Relaxed structures from a DFT study of Ti on Si's site at the Si core of the basal 30° Shockley partial in SiC (P63mc)

They can include metastable forms and reference structures, such as a clean host or a free molecule. Learned potentials proposed many of the starting structures, and made any amorphous part.

The defect in the dipole's cell (C448Si447Ti, charge +2), relaxed in r2SCAN:
896
Lattice="19.1785 -20.1684 -0.681 18.2296 20.1684 0.7312 0 0 12.3107" pbc="T T T"
C 20.707 -0.314 0.035
C 26.011 -0.249 0.026
Si 17.141 0.311 0.043
Si 20.813 -2.204 0.149
C 15.395 -0.331 0.095
Si 11.867 0.264 0.05
C 17.272 -17.958 0.18
Si 20.838 -17.333 0.187
C 20.888 -15.442 0.243
Si 19.102 -4.731 0.236
C 19.052 -2.835 0.169
C 24.446 -2.792 0.204
Si 15.489 -2.22 0.199
Si 26.232 -2.142 0.245
C 15.555 -15.435 0.275
Si 19.117 -14.808 0.252
C 19.142 -12.913 0.286
C 24.502 -12.927 0.312
Si 15.588 -12.286 0.32
Si 20.927 -12.29 0.289
C 15.592 -10.404 0.324
C 20.932 -10.398 0.303
Si 17.37 -9.772 0.302
Si 22.714 -9.765 0.324
C 17.362 -7.88 0.287
C 22.706 -7.861 0.321
Si 15.581 -7.261 0.301
Si 20.917 -7.247 0.288
C 15.562 -5.376 0.276
C 20.897 -5.354 0.25
Si 13.78 -4.756 0.314
Si 24.476 -4.701 0.288
C 13.741 -2.864 0.279
Si 10.249 -2.319 0.338
C 13.807 -12.905 0.36
C 10.257 -10.394 0.428
C 26.288 -10.404 0.384
Si 12.037 -9.774 0.375
Si 28.071 -9.774 0.449
C 12.033 -7.894 0.357
Si 10.253 -7.285 0.418
Si 26.285 -7.222 0.393
C 10.249 -5.415 0.423
C 26.282 -5.302 0.363
C 28.067 -7.857 0.473
Si 8.479 -4.785 0.496
Si 29.895 -4.711 0.535
C 8.486 -2.907 0.535
C 31.671 -5.35 0.588
C 29.932 -2.802 0.593
Si 4.999 -2.222 0.647
Si 8.666 0.247 0.592
C 3.219 -2.845 0.66
Si 31.751 -2.191 0.674
C 5.073 -0.328 0.745
C 31.845 -0.292 0.815
Si 3.326 0.312 0.771
Si 35.426 0.321 0.825
Si 30.102 0.37 0.839
C 3.425 2.202 0.868
Si 7.051 2.786 0.936
Si 33.75 2.848 0.947
C 8.847 2.114 0.989
C 30.21 2.243 1.004
C 7.09 4.685 0.994
Si 5.304 5.337 0.961
Si 7.112 7.857 1.039
Si 28.494 2.928 1.12
Si 10.698 5.295 1.122
Si 32.026 5.379 1.06
C 10.69 7.211 1.123
C 28.481 4.79 1.164
Si 26.709 5.418 1.247
C 26.709 7.29 1.236
Si 12.472 7.851 1.206
Si 28.487 7.907 1.173
C 12.465 9.753 1.214
Si 24.925 10.401 1.229
C 24.929 12.279 1.224
Si 12.473 12.918 1.243
C 24.99 2.266 1.335
C 12.498 4.683 1.26
C 23.179 4.756 1.332
Si 16.074 5.35 1.332
C 16.052 7.246 1.285
C 21.383 7.266 1.314
Si 17.826 7.877 1.307
Si 23.151 7.9 1.289
C 17.818 9.766 1.293
C 23.149 9.776 1.268
Si 14.249 10.388 1.26
Si 19.595 10.4 1.293
C 14.252 12.291 1.278
C 19.603 12.293 1.298
Si 17.828 12.914 1.305
Si 23.158 12.91 1.27
C 17.852 14.804 1.334
C 23.174 14.791 1.299
Si 16.083 15.436 1.331
Si 21.411 15.431 1.333
C 14.341 2.189 1.429
C 19.704 2.215 1.442
Si 12.523 2.785 1.357
Si 17.912 2.839 1.437
Si 23.207 2.878 1.389
C 17.865 4.726 1.365
Si 21.397 5.379 1.351
C 16.131 17.333 1.388
Si 17.925 17.962 1.408
Si 25.072 0.391 1.489
C 18.002 19.858 1.486
C 18.058 -0.323 1.587
C 23.358 -0.294 1.567
Si 14.45 0.298 1.607
Si 19.798 0.321 1.555
C 19.932 -17.959 1.711
Si 18.172 -17.327 1.727
C 16.393 -2.847 1.738
C 21.733 -2.821 1.708
Si 18.146 -2.212 1.696
Si 23.5 -2.187 1.71
C 12.663 -0.352 1.698
C 18.217 -15.439 1.785
Si 16.452 -14.802 1.814
Si 21.795 -14.815 1.792
C 16.472 -12.913 1.849
C 21.819 -12.916 1.825
Si 18.255 -12.289 1.83
Si 23.607 -12.296 1.849
C 18.26 -10.402 1.839
Si 20.039 -9.769 1.839
C 14.694 -7.882 1.848
C 20.031 -7.872 1.828
Si 18.247 -7.254 1.82
C 18.225 -5.365 1.786
C 23.583 -5.334 1.826
Si 16.439 -4.74 1.797
Si 21.78 -4.722 1.784
C 27.192 -2.737 1.841
Si 12.827 -2.235 1.811
Si 12.925 -12.274 1.909
C 12.927 -10.4 1.905
C 23.61 -10.396 1.869
Si 14.703 -9.771 1.866
Si 25.393 -9.765 1.914
C 25.388 -7.849 1.921
Si 12.913 -7.266 1.884
Si 23.597 -7.236 1.864
C 12.894 -5.381 1.869
Si 11.113 -4.758 1.945
Si 27.185 -4.676 1.911
Si 9.364 -9.773 1.975
C 9.362 -7.9 1.962
Si 7.589 -7.275 2.022
Si 28.966 -7.233 2.03
C 7.598 -5.402 2.045
C 28.972 -5.319 2.044
C 11.067 -2.833 1.952
Si 5.838 -4.75 2.104
Si 32.582 -4.725 2.148
Si 7.665 -2.259 2.116
Si 29.02 -2.179 2.116
C 5.876 -2.857 2.161
C 32.627 -2.823 2.209
Si 2.35 -2.209 2.209
C 7.826 -0.368 2.195
Si 34.433 -2.203 2.252
C 2.419 -0.314 2.287
C 29.157 -0.274 2.349
C 34.511 -0.306 2.347
Si 0.67 0.319 2.306
Si 6.026 0.287 2.274
Si 32.757 0.334 2.369
C 6.126 2.174 2.442
Si 4.346 2.819 2.425
C 32.845 2.22 2.478
Si 31.104 2.87 2.544
C 4.395 4.713 2.483
Si 9.78 2.726 2.62
C 9.791 4.645 2.625
C 31.126 4.75 2.603
Si 8.001 5.308 2.558
C 8.008 7.221 2.583
Si 27.593 0.536 2.673
C 27.589 2.33 2.694
Si 29.372 5.414 2.685
C 29.375 7.287 2.7
Si 9.793 7.846 2.652
C 9.787 9.755 2.678
Si 11.57 10.389 2.743
Si 25.82 2.933 2.846
C 25.824 4.79 2.809
Si 13.394 5.328 2.801
C 13.375 7.231 2.761
C 24.043 7.282 2.827
Si 15.153 7.866 2.812
Si 25.816 7.906 2.78
C 15.144 9.759 2.806
C 20.486 9.771 2.831
C 25.815 9.775 2.76
Si 16.925 10.394 2.829
Si 22.261 10.404 2.811
C 11.569 12.3 2.767
C 16.931 12.292 2.839
C 22.268 12.29 2.811
Si 15.153 12.914 2.826
Si 20.495 12.915 2.838
C 11.607 2.135 2.899
C 22.353 2.231 2.949
C 15.191 4.713 2.872
C 20.526 4.737 2.903
Si 18.741 5.363 2.897
Si 24.046 5.404 2.855
C 18.721 7.256 2.854
Si 20.49 7.888 2.85
C 15.176 14.808 2.854
C 20.516 14.801 2.867
Si 18.75 15.435 2.882
C 18.795 17.329 2.937
C 17.038 2.205 2.986
Si 15.236 2.824 2.957
Si 20.568 2.852 2.967
C 15.404 -0.335 3.14
C 20.698 -0.313 3.111
C 26.037 -0.267 3.08
Si 17.147 0.31 3.101
Si 22.434 0.34 3.077
C 19.05 -2.835 3.248
Si 20.81 -2.202 3.227
C 17.27 -17.957 3.254
Si 20.84 -17.333 3.262
C 20.889 -15.442 3.32
Si 19.118 -14.808 3.329
C 20.896 -5.354 3.328
Si 19.101 -4.731 3.315
C 13.742 -2.868 3.336
C 24.442 -2.793 3.283
Si 15.49 -2.223 3.265
Si 26.224 -2.163 3.319
Si 11.791 0.254 3.299
C 15.553 -15.434 3.351
C 13.806 -12.904 3.436
C 19.142 -12.913 3.364
C 24.5 -12.924 3.39
Si 15.588 -12.286 3.396
Si 20.927 -12.29 3.366
C 15.592 -10.404 3.398
C 20.932 -10.398 3.38
Si 17.37 -9.772 3.379
Si 22.714 -9.766 3.402
C 12.033 -7.894 3.434
C 17.362 -7.88 3.363
C 22.706 -7.862 3.399
Si 15.582 -7.261 3.378
Si 20.917 -7.247 3.366
C 15.563 -5.377 3.35
C 26.279 -5.305 3.442
Si 13.781 -4.758 3.387
Si 24.473 -4.703 3.366
C 10.257 -10.392 3.504
C 26.288 -10.404 3.462
Si 12.037 -9.773 3.451
Si 28.071 -9.773 3.527
Si 10.253 -7.286 3.486
Si 26.284 -7.222 3.472
C 10.248 -5.417 3.493
C 28.067 -7.857 3.551
Si 8.476 -4.79 3.584
Si 29.891 -4.703 3.613
C 8.474 -2.918 3.646
Si 10.229 -2.317 3.599
C 31.668 -5.346 3.664
C 3.22 -2.845 3.732
C 29.921 -2.789 3.666
Si 5.001 -2.222 3.716
Si 31.743 -2.193 3.75
C 5.083 -0.327 3.788
Si 3.331 0.312 3.828
Si 8.594 0.262 3.841
C 31.831 -0.293 3.89
Si 35.423 0.322 3.896
C 3.429 2.202 3.942
Si 30.098 0.373 3.967
Si 7.037 2.802 4.021
Si 33.747 2.85 4.021
Si 5.301 5.342 4.039
C 8.812 2.138 4.085
C 30.197 2.248 4.084
C 7.082 4.695 4.073
Si 32.024 5.38 4.136
Si 7.112 7.857 4.117
C 10.219 -0.507 4.16
Si 28.479 2.942 4.229
C 28.478 4.798 4.237
Si 10.699 5.295 4.196
C 10.691 7.211 4.199
Si 28.486 7.908 4.248
C 12.503 4.688 4.332
Si 26.706 5.424 4.325
C 26.708 7.294 4.313
Si 12.473 7.85 4.283
C 12.465 9.753 4.292
C 23.15 9.777 4.345
Si 14.248 10.389 4.338
Si 24.926 10.402 4.306
C 24.929 12.281 4.3
Si 12.472 12.92 4.32
Si 23.159 12.91 4.345
C 24.987 2.26 4.413
Si 12.536 2.795 4.429
C 17.864 4.725 4.444
C 23.179 4.756 4.411
Si 16.073 5.349 4.41
Si 21.397 5.379 4.429
C 16.052 7.245 4.363
C 21.383 7.266 4.392
Si 17.826 7.877 4.385
Si 23.15 7.902 4.367
C 17.818 9.766 4.37
Si 19.595 10.4 4.371
C 14.251 12.292 4.355
C 19.603 12.292 4.376
Si 17.828 12.915 4.383
C 17.852 14.805 4.411
C 23.174 14.792 4.372
Si 16.083 15.436 4.407
Si 21.411 15.431 4.408
C 14.358 2.191 4.501
C 19.704 2.215 4.522
Si 17.911 2.836 4.516
Si 23.208 2.875 4.466
C 16.131 17.333 4.463
Si 17.925 17.963 4.484
C 23.347 -0.294 4.622
Si 19.794 0.321 4.633
Si 25.066 0.375 4.563
C 18 19.859 4.562
C 18.044 -0.321 4.669
Si 14.535 0.297 4.67
C 19.935 -17.96 4.787
Si 18.173 -17.328 4.802
C 16.383 -2.843 4.817
C 21.73 -2.823 4.784
Si 18.14 -2.211 4.774
Si 23.494 -2.185 4.784
C 12.847 -0.368 4.755
C 18.217 -15.439 4.861
Si 16.452 -14.802 4.891
Si 21.791 -14.812 4.87
C 16.471 -12.911 4.926
C 21.818 -12.914 4.903
Si 18.254 -12.289 4.908
Si 23.607 -12.296 4.927
C 18.26 -10.401 4.916
C 23.61 -10.396 4.948
Si 14.708 -9.776 4.943
Si 20.039 -9.769 4.916
C 14.705 -7.894 4.926
C 20.03 -7.871 4.906
Si 18.245 -7.254 4.898
Si 23.596 -7.237 4.942
C 12.928 -5.42 4.947
C 18.222 -5.364 4.864
C 23.581 -5.337 4.903
Si 16.434 -4.738 4.876
Si 21.779 -4.722 4.861
C 27.191 -2.737 4.917
Si 12.872 -2.261 4.885
Si 12.926 -12.272 4.986
C 12.928 -10.398 4.982
Si 25.393 -9.765 4.992
C 9.365 -7.892 5.041
C 25.388 -7.849 5
Si 12.93 -7.286 4.962
Si 11.153 -4.838 5.019
Si 27.187 -4.674 4.989
C 11.167 -3.009 5.022
Si 9.366 -9.769 5.053
Si 7.588 -7.277 5.101
Si 28.966 -7.232 5.107
C 7.59 -5.406 5.125
C 28.973 -5.319 5.121
Si 5.829 -4.756 5.182
Si 32.584 -4.726 5.224
C 5.843 -2.87 5.24
Si 7.602 -2.251 5.198
Si 29.019 -2.161 5.206
C 32.631 -2.825 5.281
Si 2.357 -2.209 5.286
Si 34.435 -2.203 5.325
C 7.615 -0.358 5.295
C 2.438 -0.314 5.362
C 34.518 -0.306 5.416
Si 0.678 0.318 5.381
Si 5.929 0.303 5.365
Si 32.771 0.334 5.44
C 29.147 -0.26 5.47
C 6.101 2.188 5.522
Si 4.335 2.831 5.505
C 32.846 2.221 5.551
Si 31.105 2.873 5.621
C 4.388 4.721 5.561
Si 8.003 5.308 5.635
Si 9.799 2.739 5.687
C 9.797 4.652 5.702
C 31.126 4.753 5.679
C 8.008 7.221 5.661
Si 9.793 7.846 5.729
C 27.586 2.373 5.776
Si 29.375 5.423 5.758
C 13.374 7.229 5.839
C 29.376 7.293 5.775
C 9.787 9.754 5.756
C 25.816 9.779 5.838
Si 11.57 10.389 5.821
C 11.569 12.301 5.845
C 10.244 -0.516 5.902
Si 25.831 2.942 5.912
C 25.82 4.8 5.886
Si 13.392 5.325 5.882
Si 24.045 5.408 5.932
C 18.721 7.255 5.931
C 24.041 7.285 5.904
Si 15.153 7.865 5.89
Si 20.491 7.888 5.928
Si 25.815 7.91 5.858
C 15.143 9.759 5.883
C 20.486 9.771 5.909
Si 16.925 10.394 5.906
Si 22.261 10.405 5.889
C 16.931 12.291 5.917
C 22.269 12.292 5.889
Si 15.153 12.913 5.903
Si 20.496 12.916 5.915
C 15.177 14.808 5.93
C 20.518 14.802 5.944
C 11.638 2.154 5.959
C 22.359 2.23 6.029
Si 15.233 2.823 6.037
Si 20.571 2.851 6.045
C 15.19 4.712 5.953
C 20.528 4.736 5.981
Si 18.742 5.363 5.974
Si 18.752 15.436 5.959
C 18.798 17.331 6.013
C 25.942 -0.286 6.095
Si 22.45 0.339 6.147
Si 27.583 0.554 6.103
C 17.036 2.206 6.067
C 20.711 -0.313 6.192
Si 11.867 0.264 6.206
Si 17.143 0.312 6.198
C 17.272 -17.957 6.33
Si 20.838 -17.333 6.342
C 19.052 -2.834 6.325
Si 20.813 -2.203 6.304
C 15.396 -0.331 6.25
C 15.554 -15.434 6.428
C 20.888 -15.442 6.398
Si 19.117 -14.808 6.407
C 19.141 -12.913 6.442
Si 20.927 -12.29 6.444
C 17.362 -7.879 6.442
Si 20.917 -7.247 6.444
C 15.562 -5.376 6.431
C 20.896 -5.353 6.407
Si 19.102 -4.731 6.392
Si 24.47 -4.705 6.443
C 13.742 -2.864 6.435
C 24.43 -2.802 6.359
Si 15.489 -2.22 6.355
Si 26.202 -2.152 6.375
C 13.806 -12.902 6.514
C 24.502 -12.927 6.467
Si 15.588 -12.285 6.475
C 15.593 -10.403 6.479
C 20.932 -10.398 6.458
C 26.288 -10.404 6.54
Si 12.038 -9.772 6.53
Si 17.37 -9.772 6.457
Si 22.714 -9.766 6.48
C 12.033 -7.893 6.512
C 22.706 -7.861 6.477
Si 15.582 -7.261 6.456
Si 26.284 -7.22 6.55
C 26.279 -5.3 6.521
Si 13.78 -4.756 6.47
Si 10.249 -2.319 6.494
C 10.257 -10.392 6.582
Si 28.071 -9.773 6.604
C 28.067 -7.856 6.628
Si 10.253 -7.285 6.573
C 10.249 -5.415 6.578
C 31.673 -5.35 6.741
Si 8.479 -4.785 6.651
Si 29.898 -4.706 6.687
C 8.486 -2.907 6.69
C 29.938 -2.8 6.737
Si 8.666 0.247 6.747
C 3.219 -2.845 6.815
Si 4.998 -2.222 6.802
Si 31.76 -2.197 6.824
C 5.073 -0.328 6.9
Si 3.326 0.312 6.926
C 31.883 -0.298 6.961
Si 35.428 0.322 6.97
Si 30.162 0.352 7.025
C 3.425 2.202 7.023
C 8.847 2.114 7.144
Si 7.051 2.786 7.091
Si 33.75 2.85 7.096
C 7.09 4.685 7.149
Si 5.304 5.337 7.116
C 30.206 2.244 7.16
Si 32.025 5.381 7.213
Si 7.112 7.857 7.195
Si 28.495 2.981 7.288
C 28.489 4.825 7.318
Si 10.698 5.295 7.277
C 10.69 7.211 7.278
Si 28.488 7.91 7.327
C 12.498 4.683 7.416
Si 26.709 5.428 7.401
C 16.053 7.246 7.441
C 26.708 7.297 7.391
Si 12.472 7.851 7.361
Si 23.151 7.901 7.445
C 12.465 9.754 7.369
C 17.818 9.766 7.448
C 23.15 9.777 7.424
Si 14.249 10.388 7.415
Si 19.596 10.4 7.449
Si 24.926 10.402 7.385
C 14.253 12.291 7.433
C 24.929 12.28 7.379
Si 12.474 12.919 7.397
Si 23.158 12.91 7.425
C 25.001 2.261 7.49
Si 12.523 2.785 7.513
Si 23.213 2.874 7.545
C 17.865 4.726 7.521
C 23.182 4.754 7.489
Si 16.074 5.35 7.487
Si 21.398 5.377 7.507
C 21.384 7.265 7.47
Si 17.826 7.877 7.462
C 19.603 12.293 7.454
Si 17.828 12.914 7.46
C 17.852 14.805 7.488
C 23.174 14.791 7.454
Si 16.083 15.436 7.484
Si 21.41 15.431 7.489
C 16.132 17.334 7.538
Si 25.077 0.381 7.632
C 14.341 2.189 7.584
C 19.706 2.215 7.598
Si 17.912 2.839 7.593
Si 17.926 17.963 7.56
C 18.003 19.858 7.635
C 18.06 -0.323 7.744
C 23.365 -0.296 7.728
Si 19.8 0.322 7.709
Si 14.45 0.298 7.763
C 19.931 -17.96 7.866
Si 18.172 -17.328 7.881
C 18.216 -15.44 7.939
Si 21.794 -14.816 7.947
C 18.225 -5.365 7.942
Si 21.78 -4.722 7.94
C 16.394 -2.847 7.894
C 21.733 -2.821 7.866
Si 18.147 -2.212 7.851
Si 23.5 -2.189 7.865
C 12.663 -0.352 7.854
Si 16.451 -14.803 7.969
C 16.471 -12.913 8.004
C 21.819 -12.916 7.981
Si 18.254 -12.289 7.986
Si 23.607 -12.296 8.004
C 18.26 -10.402 7.994
C 23.61 -10.396 8.025
Si 14.704 -9.77 8.021
Si 20.039 -9.769 7.994
C 14.695 -7.881 8.004
C 20.03 -7.872 7.984
Si 12.913 -7.265 8.04
Si 18.247 -7.254 7.975
Si 23.597 -7.235 8.021
C 12.894 -5.38 8.025
C 23.582 -5.334 7.984
Si 16.439 -4.74 7.953
C 27.205 -2.712 7.987
Si 12.827 -2.235 7.966
Si 12.928 -12.27 8.065
C 12.928 -10.397 8.06
Si 9.365 -9.773 8.131
Si 25.394 -9.765 8.07
C 9.362 -7.9 8.118
C 25.388 -7.848 8.078
Si 11.113 -4.758 8.1
Si 27.192 -4.665 8.063
C 11.067 -2.833 8.108
Si 7.589 -7.275 8.178
Si 28.967 -7.232 8.184
C 7.598 -5.402 8.2
C 28.975 -5.318 8.197
Si 5.838 -4.75 8.259
Si 32.586 -4.729 8.302
C 5.875 -2.857 8.316
Si 7.665 -2.259 8.271
Si 29.061 -2.174 8.278
C 7.826 -0.368 8.35
C 32.637 -2.828 8.36
Si 2.349 -2.209 8.364
Si 34.441 -2.204 8.404
C 2.418 -0.314 8.442
Si 6.025 0.287 8.43
Si 27.667 0.554 8.44
C 34.534 -0.308 8.497
Si 0.668 0.318 8.461
Si 32.792 0.332 8.521
C 29.296 -0.295 8.569
C 6.125 2.174 8.597
C 32.856 2.22 8.628
Si 4.345 2.819 8.58
C 4.395 4.713 8.639
Si 31.116 2.872 8.696
Si 8.001 5.308 8.713
C 8.008 7.221 8.739
Si 9.78 2.726 8.775
C 9.791 4.645 8.78
C 31.13 4.753 8.757
Si 29.382 5.431 8.841
Si 9.793 7.846 8.807
C 9.787 9.755 8.833
C 27.624 2.36 8.874
C 13.375 7.231 8.916
C 29.378 7.298 8.857
Si 25.817 7.908 8.937
C 25.816 9.776 8.916
Si 11.57 10.389 8.898
C 11.57 12.3 8.922
Si 25.848 2.933 8.991
C 15.191 4.713 9.027
C 25.829 4.791 8.963
Si 13.394 5.328 8.957
Si 24.05 5.404 9.01
C 18.721 7.255 9.009
C 24.044 7.282 8.982
Si 15.153 7.865 8.967
Si 20.491 7.888 9.006
C 15.144 9.759 8.961
C 20.486 9.771 8.987
Si 16.925 10.394 8.984
Si 22.261 10.404 8.967
C 16.932 12.291 8.995
C 22.268 12.29 8.967
Si 15.155 12.912 8.981
Si 20.495 12.915 8.993
C 15.179 14.807 9.008
C 20.516 14.801 9.022
Si 18.75 15.435 9.037
C 11.607 2.135 9.054
C 17.038 2.206 9.141
C 22.356 2.23 9.105
Si 15.236 2.824 9.112
Si 20.567 2.852 9.122
C 20.527 4.737 9.059
Si 18.741 5.363 9.052
C 18.793 17.33 9.091
Si 22.432 0.34 9.224
C 15.404 -0.335 9.295
C 20.701 -0.314 9.27
C 26.132 -0.228 9.278
Si 17.147 0.311 9.256
C 17.273 -17.958 9.411
Si 20.839 -17.333 9.418
C 19.051 -2.835 9.405
C 24.455 -2.782 9.437
Si 15.489 -2.223 9.42
Si 20.811 -2.204 9.383
C 15.555 -15.435 9.507
C 20.888 -15.443 9.475
Si 19.117 -14.809 9.484
C 19.141 -12.914 9.519
C 24.5 -12.924 9.545
Si 20.927 -12.291 9.521
C 20.932 -10.398 9.535
Si 17.37 -9.772 9.534
C 17.362 -7.88 9.519
Si 15.582 -7.261 9.534
Si 20.917 -7.248 9.522
C 15.563 -5.377 9.506
C 20.896 -5.354 9.484
Si 13.781 -4.758 9.542
Si 19.101 -4.731 9.471
Si 24.48 -4.698 9.52
C 13.742 -2.868 9.492
Si 26.245 -2.149 9.471
Si 11.791 0.254 9.454
C 13.807 -12.904 9.593
Si 15.589 -12.286 9.552
C 15.593 -10.404 9.554
C 26.288 -10.404 9.617
Si 12.038 -9.773 9.607
Si 22.714 -9.766 9.558
C 12.033 -7.894 9.59
C 22.706 -7.862 9.555
Si 10.253 -7.286 9.642
Si 26.286 -7.219 9.626
C 10.248 -5.417 9.648
C 26.285 -5.296 9.596
C 10.257 -10.392 9.662
Si 28.071 -9.773 9.682
C 28.068 -7.856 9.706
Si 8.476 -4.79 9.74
C 31.675 -5.353 9.82
Si 29.9 -4.715 9.766
C 8.474 -2.918 9.801
C 29.947 -2.815 9.821
Si 10.228 -2.317 9.754
C 3.219 -2.845 9.887
Si 5 -2.222 9.871
Si 31.767 -2.198 9.906
C 5.082 -0.327 9.944
C 31.909 -0.301 10.047
Si 3.33 0.311 9.983
Si 8.594 0.262 9.996
Si 30.189 0.346 10.094
Si 35.428 0.32 10.057
C 3.428 2.201 10.097
C 8.812 2.138 10.241
C 30.23 2.24 10.237
Si 7.036 2.802 10.176
Si 33.751 2.848 10.178
C 7.082 4.695 10.228
Si 5.301 5.342 10.195
C 10.218 -0.507 10.315
Si 32.026 5.38 10.293
Si 7.112 7.857 10.272
Si 28.522 2.969 10.369
C 28.492 4.817 10.396
Si 10.699 5.295 10.352
C 10.691 7.211 10.355
Si 12.473 7.85 10.438
Si 28.488 7.909 10.408
C 12.465 9.753 10.447
C 12.503 4.688 10.487
Si 26.711 5.422 10.482
C 16.052 7.245 10.519
C 21.384 7.266 10.548
C 26.71 7.293 10.469
Si 17.826 7.877 10.54
Si 23.152 7.9 10.522
C 17.818 9.765 10.526
C 23.15 9.776 10.501
Si 14.249 10.387 10.493
Si 19.595 10.4 10.527
Si 24.926 10.402 10.462
C 14.254 12.29 10.51
C 19.603 12.292 10.532
C 24.929 12.281 10.456
Si 12.475 12.917 10.475
Si 17.828 12.914 10.538
Si 23.158 12.91 10.501
C 23.174 14.792 10.527
C 24.99 2.267 10.563
Si 12.536 2.795 10.584
Si 23.203 2.882 10.622
C 17.864 4.725 10.599
C 23.18 4.757 10.566
Si 16.073 5.349 10.565
Si 21.397 5.379 10.584
C 17.852 14.804 10.567
Si 16.083 15.436 10.563
Si 21.41 15.431 10.564
C 16.131 17.333 10.62
Si 17.926 17.962 10.641
Si 25.013 0.397 10.713
C 14.357 2.191 10.656
C 19.703 2.215 10.676
Si 17.909 2.837 10.671
C 18.003 19.858 10.72
C 18.043 -0.321 10.824
C 23.341 -0.308 10.789
Si 14.535 0.297 10.825
Si 19.792 0.321 10.789
C 19.935 -17.961 10.944
C 21.735 -2.824 10.941
Si 18.14 -2.211 10.93
Si 23.502 -2.199 10.943
C 12.847 -0.367 10.91
Si 18.173 -17.329 10.961
C 18.217 -15.44 11.018
Si 16.452 -14.803 11.048
Si 21.791 -14.812 11.025
C 18.222 -5.364 11.02
Si 16.434 -4.739 11.031
Si 21.78 -4.723 11.016
C 16.383 -2.843 10.973
Si 12.872 -2.261 11.04
C 16.471 -12.912 11.083
C 21.818 -12.914 11.058
Si 12.927 -12.273 11.144
Si 18.254 -12.289 11.063
Si 23.607 -12.296 11.083
C 12.928 -10.399 11.138
C 18.259 -10.402 11.072
C 23.61 -10.396 11.103
Si 14.708 -9.777 11.099
Si 20.039 -9.769 11.072
Si 25.394 -9.765 11.147
C 14.705 -7.895 11.081
C 20.029 -7.872 11.062
Si 12.93 -7.286 11.117
Si 18.245 -7.254 11.053
Si 23.598 -7.235 11.097
C 12.927 -5.42 11.102
C 23.585 -5.331 11.058
Si 27.193 -4.672 11.145
C 27.207 -2.721 11.076
Si 9.366 -9.769 11.209
C 9.365 -7.892 11.196
C 25.389 -7.848 11.154
Si 11.153 -4.838 11.175
C 11.167 -3.009 11.177
Ti 27.485 0.481 11.223
Si 7.588 -7.277 11.257
Si 28.967 -7.234 11.263
C 7.59 -5.406 11.281
C 28.975 -5.321 11.276
Si 5.829 -4.756 11.337
Si 29.058 -2.179 11.349
Si 32.585 -4.728 11.382
C 5.843 -2.87 11.395
C 32.633 -2.828 11.445
Si 7.602 -2.251 11.353
Si 2.356 -2.209 11.443
C 7.615 -0.358 11.45
Si 34.438 -2.204 11.486
C 2.438 -0.314 11.519
Si 0.678 0.317 11.54
Si 5.929 0.303 11.521
C 29.26 -0.3 11.587
C 34.527 -0.308 11.585
Si 32.783 0.33 11.611
C 6.101 2.188 11.677
C 32.856 2.218 11.713
Si 4.335 2.831 11.66
C 4.388 4.72 11.717
Si 9.799 2.739 11.842
Si 31.118 2.87 11.777
C 31.129 4.751 11.837
Si 8.003 5.308 11.79
C 8.008 7.221 11.817
C 27.615 2.345 11.922
C 9.797 4.652 11.857
Si 29.377 5.42 11.925
C 29.377 7.29 11.937
Si 9.793 7.846 11.885
C 9.787 9.754 11.911
C 25.826 4.787 12.04
Si 13.392 5.325 12.038
C 13.374 7.229 11.995
Si 15.153 7.864 12.045
Si 25.817 7.907 12.014
C 15.143 9.758 12.039
C 25.817 9.777 11.994
Si 11.57 10.388 11.976
Si 22.261 10.405 12.044
C 11.57 12.3 12
C 22.269 12.292 12.044
C 10.244 -0.516 12.057
C 11.638 2.154 12.114
Si 25.849 2.922 12.077
C 15.189 4.713 12.108
C 20.527 4.736 12.135
Si 18.741 5.363 12.129
Si 24.049 5.403 12.088
C 18.721 7.256 12.086
C 24.044 7.281 12.06
Si 20.491 7.888 12.084
C 20.486 9.771 12.064
Si 16.925 10.394 12.062
C 16.932 12.291 12.072
Si 15.154 12.912 12.059
Si 20.496 12.916 12.071
C 15.178 14.807 12.087
C 20.518 14.802 12.1
Si 18.751 15.436 12.115
C 17.035 2.206 12.223
C 22.357 2.23 12.181
Si 15.232 2.823 12.193
Si 20.567 2.851 12.2
C 18.798 17.331 12.17
Si 22.441 0.34 12.316
